Relaxed structures from a DFT study of these cases:
- the reaction Mg* + pyridine(g) → Mg(py)* (py = pyridine) at a top Mg atom (originally bonded to 5 F) on MgF2(110)
- the reaction Mg(py)* + 2 F* → Mg vacancy + MgF2(py)(g) (py = pyridine) at a top Mg atom (originally bonded to 5 F) on MgF2(110)
- the reaction Mg* + 2 F* → Mg vacancy + MgF2(g) at a top Mg atom (originally bonded to 5 F) on MgF2(110)
- the reaction Mg* + 2 F* + pyridine(g) → Mg vacancy + MgF2(py)(g) (py = pyridine) at a top Mg atom (originally bonded to 5 F) on MgF2(110)
- the vacancy left by removing a top Mg atom (originally bonded to 5 F) and 2 F on MgF2(110)
- the etch reaction MgF2(s) + pyridine(g) → MgF2(py)(g) (py = pyridine) of bulk MgF2 (P42/mnm)
- a top Mg atom (originally bonded to 5 F) carrying 1 py (py = pyridine) on MgF2(110)

They can include metastable forms and reference structures, such as a clean host or a free molecule. Learned potentials proposed many of the starting structures, and made any amorphous part.

A slab (C5F96H5Mg48N), relaxed in r2SCAN+rVV10 with the first 40 atoms held:
155
Lattice="13.0206 0 0 6.5103 12.1487 0 0 0 30" pbc="T T F"
F 0.002 -0.001 6
F 6.512 -0.001 6
F 6.512 3.036 6
F 13.023 3.036 6
F 6.512 6.074 6
F 13.022 6.073 6
F 6.512 9.111 6
F 13.022 9.111 6
Mg 6.51 1.518 7.135
Mg 13.02 1.518 7.135
Mg 6.51 4.555 7.135
Mg 13.02 4.555 7.135
Mg 6.51 7.592 7.135
Mg 13.02 7.592 7.135
Mg 6.51 10.629 7.135
Mg 13.02 10.629 7.135
F 2.028 1.517 7.167
F 4.482 1.518 7.162
F 8.538 1.517 7.167
F 10.992 1.518 7.162
F 4.481 4.555 7.162
F 8.538 4.554 7.167
F 10.992 4.554 7.162
F 15.048 4.555 7.167
F 4.481 7.592 7.163
F 8.538 7.591 7.167
F 10.992 7.591 7.162
F 15.048 7.592 7.167
F 8.538 10.629 7.167
F 10.992 10.629 7.162
F 15.048 10.629 7.167
F 17.503 10.629 7.162
Mg 3.255 -0.001 7.346
Mg 9.765 -0.001 7.346
Mg 3.255 3.036 7.346
Mg 9.765 3.036 7.346
Mg 3.255 6.074 7.346
Mg 9.765 6.073 7.346
Mg 9.765 9.11 7.346
Mg 16.275 9.111 7.346
F 6.508 -0.001 8.55
F 13.018 -0.001 8.548
F 6.508 3.037 8.549
F 13.019 3.035 8.549
F 6.509 6.073 8.548
F 13.018 6.073 8.55
F 13.018 9.111 8.55
F 6.508 9.111 8.55
F 3.255 0.017 9.261
F 3.257 3.036 9.277
F 9.767 3.036 9.257
F 3.258 6.056 9.261
F 9.766 6.075 9.257
F 9.767 9.108 9.254
F 16.277 9.112 9.255
F 16.279 12.146 9.257
F 1.294 1.517 10.548
F 5.215 1.517 10.547
F 7.812 1.514 10.523
Mg 9.766 1.516 10.527
F 11.721 1.515 10.529
Mg 6.511 3.034 10.527
Mg 13.02 3.038 10.527
F 7.811 4.557 10.527
Mg 9.766 4.556 10.527
F 11.72 4.558 10.526
F 14.316 4.555 10.545
Mg 6.511 6.075 10.526
Mg 13.022 6.075 10.531
F 5.215 7.595 10.531
F 7.811 7.594 10.529
Mg 9.766 7.593 10.529
F 11.721 7.594 10.531
F 14.318 7.595 10.528
Mg 16.276 7.589 10.514
Mg 6.51 9.111 10.536
Mg 13.021 9.11 10.533
F 7.807 10.626 10.528
Mg 9.765 10.631 10.514
F 11.723 10.626 10.53
F 14.321 10.627 10.529
Mg 16.276 10.628 10.528
F 18.231 10.626 10.531
Mg 6.511 12.145 10.526
Mg 13.02 12.146 10.531
Mg 3.255 1.535 10.581
Mg 3.256 4.537 10.581
F 5.217 4.555 10.551
F 9.765 3.036 11.802
F 9.765 6.074 11.805
F 16.277 6.1 11.792
F 9.76 9.111 11.801
F 16.28 9.11 11.801
F 9.763 12.121 11.792
F 16.275 12.146 11.805
F 3.255 3.036 11.883
F 6.553 3.033 12.505
F 12.981 3.039 12.505
F 6.539 6.092 12.513
F 12.998 6.086 12.515
F 6.512 9.111 12.528
F 13.022 9.11 12.52
F 13.046 12.134 12.515
F 19.505 12.128 12.512
Mg 9.766 3.036 13.709
Mg 9.776 6.074 13.714
Mg 16.27 6.075 13.692
Mg 9.764 9.111 13.71
Mg 16.279 9.11 13.71
Mg 9.773 12.145 13.692
Mg 16.267 12.146 13.714
F 2.007 1.476 13.838
F 4.507 1.474 13.838
F 4.505 4.595 13.837
F 15.026 4.597 13.84
Mg 6.505 1.514 13.917
F 8.539 1.521 13.912
F 10.99 1.512 13.902
Mg 13.016 1.515 13.875
Mg 3.256 3.035 13.913
Mg 6.517 4.557 13.875
F 8.543 4.56 13.904
F 10.994 4.551 13.911
Mg 13.029 4.558 13.917
F 4.484 7.595 13.911
Mg 6.51 7.589 13.94
F 8.539 7.588 13.923
F 10.992 7.597 13.904
Mg 13.021 7.592 13.933
F 15.047 7.598 13.904
Mg 6.513 10.632 13.94
F 8.539 10.626 13.912
F 10.996 10.622 13.903
Mg 13.022 10.628 13.933
F 15.051 10.624 13.906
F 17.504 10.633 13.921
F 13.03 3.021 15.047
F 6.501 3.051 15.047
F 0.02 0.022 15.071
F 6.527 0.001 15.072
F 6.491 6.05 15.071
F 13.005 6.07 15.072
F 6.511 9.111 15.083
F 13.021 9.11 15.076
N 3.255 3.034 16.088
H 1.681 1.693 16.208
H 4.829 4.375 16.209
C 2.388 2.278 16.782
C 4.123 3.789 16.783
C 2.359 2.247 18.166
C 4.152 3.819 18.167
H 1.636 1.617 18.667
H 4.875 4.448 18.669
C 3.255 3.033 18.874
H 3.255 3.032 19.957

A slab (C5F96H5Mg48N), relaxed in r2SCAN+rVV10 with the first 40 atoms held:
155
Lattice="13.0206 0 0 6.5103 12.1487 0 0 0 30" pbc="T T F"
F 0.002 -0.001 6
F 6.512 -0.001 6
F 6.512 3.036 6
F 13.023 3.036 6
F 6.512 6.074 6
F 13.022 6.073 6
F 6.512 9.111 6
F 13.022 9.111 6
Mg 6.51 1.518 7.135
Mg 13.02 1.518 7.135
Mg 6.51 4.555 7.135
Mg 13.02 4.555 7.135
Mg 6.51 7.592 7.135
Mg 13.02 7.592 7.135
Mg 6.51 10.629 7.135
Mg 13.02 10.629 7.135
F 2.028 1.517 7.167
F 4.482 1.518 7.162
F 8.538 1.517 7.167
F 10.992 1.518 7.162
F 4.481 4.555 7.162
F 8.538 4.554 7.167
F 10.992 4.554 7.162
F 15.048 4.555 7.167
F 4.481 7.592 7.163
F 8.538 7.591 7.167
F 10.992 7.591 7.162
F 15.048 7.592 7.167
F 8.538 10.629 7.167
F 10.992 10.629 7.162
F 15.048 10.629 7.167
F 17.503 10.629 7.162
Mg 3.255 -0.001 7.346
Mg 9.765 -0.001 7.346
Mg 3.255 3.036 7.346
Mg 9.765 3.036 7.346
Mg 3.255 6.074 7.346
Mg 9.765 6.073 7.346
Mg 9.765 9.11 7.346
Mg 16.275 9.111 7.346
F 6.509 -0.001 8.549
F 13.018 -0.001 8.55
F 6.508 3.036 8.549
F 13.019 3.037 8.549
F 6.508 6.074 8.55
F 13.018 6.073 8.549
F 6.508 9.111 8.549
F 13.018 9.111 8.551
F 3.259 0.017 9.261
F 3.257 3.036 9.277
F 9.767 3.036 9.257
F 3.255 6.056 9.261
F 9.768 6.075 9.257
F 9.768 9.108 9.254
F 16.277 9.113 9.255
F 16.276 12.146 9.257
F 1.295 1.517 10.545
F 7.811 1.515 10.526
Mg 9.766 1.517 10.527
F 11.72 1.514 10.526
Mg 6.511 3.038 10.528
Mg 13.02 3.035 10.528
F 5.215 4.555 10.547
F 7.812 4.558 10.523
Mg 9.766 4.556 10.527
F 11.72 4.558 10.53
F 14.314 4.555 10.548
Mg 6.51 6.075 10.531
Mg 13.021 6.075 10.527
F 5.213 7.595 10.531
F 7.811 7.594 10.528
Mg 9.766 7.592 10.529
F 11.721 7.594 10.532
F 14.317 7.595 10.528
Mg 16.275 7.59 10.514
Mg 6.51 9.111 10.533
Mg 13.021 9.111 10.536
F 7.808 10.626 10.527
Mg 9.766 10.631 10.513
F 11.725 10.626 10.532
F 14.321 10.627 10.529
Mg 16.276 10.629 10.529
F 18.231 10.627 10.531
Mg 6.511 12.146 10.531
Mg 13.021 12.146 10.527
Mg 3.256 1.535 10.58
F 5.217 1.517 10.552
Mg 3.255 4.538 10.58
F 9.764 3.036 11.803
F 9.764 6.074 11.806
F 16.272 6.1 11.792
F 9.769 9.111 11.801
F 16.27 9.111 11.801
F 9.766 12.12 11.79
F 16.274 12.147 11.806
F 3.254 3.037 11.881
F 6.555 3.04 12.506
F 12.98 3.034 12.506
F 6.536 6.087 12.515
F 12.996 6.092 12.514
F 6.512 9.111 12.519
F 13.023 9.11 12.527
F 13.052 12.129 12.513
F 19.507 12.134 12.515
Mg 9.766 3.037 13.711
Mg 3.262 6.076 13.692
Mg 9.757 6.074 13.715
Mg 9.769 9.111 13.71
Mg 16.275 9.111 13.711
Mg 9.759 12.145 13.69
Mg 16.286 12.147 13.715
F 2.004 1.473 13.834
F 4.504 1.475 13.829
F 4.506 4.598 13.839
F 15.029 4.596 13.839
Mg 6.516 1.516 13.877
F 8.543 1.513 13.909
F 10.994 1.522 13.911
Mg 13.029 1.514 13.917
Mg 3.256 3.035 13.907
Mg 6.503 4.559 13.92
F 8.538 4.551 13.915
F 10.99 4.56 13.904
Mg 13.017 4.557 13.879
F 4.486 7.599 13.902
Mg 6.512 7.594 13.931
F 8.541 7.597 13.905
F 10.993 7.587 13.921
Mg 13.024 7.589 13.94
F 15.05 7.596 13.913
Mg 6.511 10.629 13.932
F 8.537 10.621 13.904
F 10.994 10.626 13.909
Mg 13.02 10.632 13.939
F 15.05 10.634 13.925
F 17.502 10.625 13.904
F 6.494 3.021 15.049
F 13.034 3.049 15.049
F 6.485 0.021 15.072
F 13.007 0.002 15.071
F 6.527 6.074 15.071
F 13.044 6.051 15.073
F 6.509 9.111 15.075
F 13.02 9.111 15.082
N 3.254 3.015 16.08
H 4.773 1.611 16.19
H 14.75 4.411 16.211
C 4.091 2.221 16.768
C 2.413 3.794 16.78
C 4.117 2.176 18.152
C 2.385 3.815 18.165
H 4.816 1.517 18.648
H 14.706 4.466 18.672
C 3.251 2.99 18.866
H 3.252 2.982 19.949

A molecule (C5F2H5MgN), relaxed in r2SCAN+rVV10:
14
C5F2H5MgN
Mg -1.296 -2.406 -0.725
F -2.733 -1.847 -1.604
F -0.247 -3.672 -0.061
N -0.333 -0.625 -0.187
C 0.814 -0.653 0.508
C 1.475 0.505 0.88
C 0.93 1.73 0.521
C -0.257 1.758 -0.199
C -0.86 0.558 -0.535
H 1.183 -1.642 0.755
H 2.398 0.442 1.441
H 1.424 2.653 0.798
H -0.712 2.693 -0.497
H -1.787 0.506 -1.095
